Relaxed crystal structures

HfTi3O8 (P-1), relaxed in r2SCAN+rVV10:
{"group": "P-1", "cell": {"a": 4.865, "b": 5.112, "c": 9.868, "alpha": 90.55, "beta": 90.77, "gamma": 99.32}, "sites": [["Hf", "2i", 0.2145, 0.2935, 0.2275], ["Ti", "2i", 0.2207, 0.2777, 0.7243], ["Ti", "2i", 0.2291, 0.7894, 0.5233], ["Ti", "2i", 0.232, 0.7917, 0.0254], ["O", "2i", 0.0417, 0.0329, 0.3759], ["O", "2i", 0.0524, 0.0343, 0.8708], ["O", "2i", 0.0586, 0.5467, 0.3798], ["O", "2i", 0.0686, 0.5239, 0.8818], ["O", "2i", 0.4206, 0.6385, 0.657], ["O", "2i", 0.4391, 0.1434, 0.5895], ["O", "2i", 0.4369, 0.6658, 0.1645], ["O", "2i", 0.4411, 0.1525, 0.0824]]}

TiSi2O6 (C2/c), relaxed in r2SCAN+rVV10:
{"group": "C2/c", "cell": {"a": 9.58, "b": 8.701, "c": 5.295, "beta": 109.91}, "sites": [["Ti", "4e", 0, 0.1075, 0.25], ["Si", "8f", 0.2015, 0.4159, 0.2474], ["O", "8f", 0.1162, 0.0707, 0.6351], ["O", "8f", 0.1404, 0.2409, 0.221], ["O", "8f", 0.1411, 0.493, 0.9546]]}

YTiSbO6 (P312), relaxed in r2SCAN+rVV10:
{"group": "P312", "cell": {"a": 5.162, "c": 4.832}, "sites": [["Y", "1a", 0, 0, 0], ["Ti", "1d", "1/3", "2/3", 0.5], ["Sb", "1f", "2/3", "1/3", 0.5], ["O", "6l", 0.0021, 0.3629, 0.2772]]}

PbTi2O6 (C2/m), relaxed in r2SCAN+rVV10:
{"group": "C2/m", "cell": {"a": 9.793, "b": 3.651, "c": 6.685, "beta": 115.83}, "sites": [["Pb", "2a", 0, 0, 0], ["Ti", "4i", 0.1772, 0, 0.6162], ["O", "4i", 0.0149, 0, 0.6929], ["O", "4i", 0.2897, 0, 0.414], ["O", "4i", 0.3482, 0, 0.8969]]}

PbTi2O6 (Pbcn), relaxed in r2SCAN+rVV10:
{"group": "Pbcn", "cell": {"a": 14.075, "b": 5.648, "c": 5.053}, "sites": [["Pb", "4c", 0, 0.1989, 0.25], ["Ti", "8d", 0.1719, 0.3301, 0.7736], ["O", "8d", 0.0963, 0.411, 0.4662], ["O", "8d", 0.0839, 0.1132, 0.9077], ["O", "8d", 0.2576, 0.1251, 0.6068]]}

TiSi2O6 (C2), relaxed in r2SCAN+rVV10:
{"group": "C2", "cell": {"a": 9.189, "b": 4.837, "c": 5.562, "beta": 89.16}, "sites": [["Ti", "2a", 0, 0.47, 0], ["Si", "4c", 0.2356, 0.7935, 0.6596], ["O", "4c", 0.138, 0.2625, 0.1417], ["O", "4c", 0.0826, 0.6898, 0.7742], ["O", "4c", 0.2783, 0.6138, 0.4222]]}
